Relaxed crystal structures

LuNi7O8 (I4/mmm), relaxed in r2SCAN+U:
{"group": "I4/mmm", "cell": {"a": 6.003, "c": 8.667}, "sites": [["Lu", "2a", 0, 0, 0], ["Ni", "2b", 0, 0, 0.5], ["Ni", "4c", 0, 0.5, 0], ["Ni", "8f", 0.25, 0.25, 0.25], ["O", "4d", 0, 0.5, 0.25], ["O", "4e", 0, 0, 0.2554], ["O", "8h", 0.257, 0.257, 0]]}

LuNiO2 (C2/m), relaxed in r2SCAN+U:
{"group": "C2/m", "cell": {"a": 5.922, "b": 3.452, "c": 5.965, "beta": 107.32}, "sites": [["Lu", "2a", 0, 0, 0], ["Ni", "2d", 0, 0.5, 0.5], ["O", "4i", 0.3878, 0, 0.1794]]}

LuNiO2 (P21/m), relaxed in r2SCANh:
{"group": "P2_1/m", "cell": {"a": 5.869, "b": 3.406, "c": 6.042, "beta": 109.3}, "sites": [["Lu", "2e", 0.2474, 0.25, 0.4899], ["Ni", "2e", 0.6569, 0.25, 0.0047], ["O", "2e", 0.6406, 0.25, 0.6902], ["O", "2e", 0.8477, 0.25, 0.322]]}

LuNiO2 (P21/m), relaxed in r2SCAN+U:
{"group": "P2_1/m", "cell": {"a": 5.874, "b": 3.398, "c": 6.087, "beta": 109.22}, "sites": [["Lu", "2e", 0.2473, 0.25, 0.4898], ["Ni", "2e", 0.6582, 0.25, 0.0044], ["O", "2e", 0.6405, 0.25, 0.6893], ["O", "2e", 0.8483, 0.25, 0.3223]]}

LuNiO2 (P63/mcm), relaxed in r2SCAN+U:
{"group": "P6_3/mcm", "cell": {"a": 5.883, "c": 11.489}, "sites": [["Lu", "2b", 0, 0, 0], ["Lu", "4d", "1/3", "2/3", 0], ["Ni", "6g", 0.2459, 0, 0.25], ["O", "12k", 0.3333, 0, 0.092]]}

LuNiO2 (I41/amd), relaxed in r2SCAN+U:
{"group": "I4_1/amd", "origin": 1, "cell": {"a": 4.267, "c": 10.893}, "sites": [["Lu", "4a", 0, 0, 0], ["Ni", "4b", 0, 0, 0.5], ["O", "8e", 0, 0, 0.2103]]}
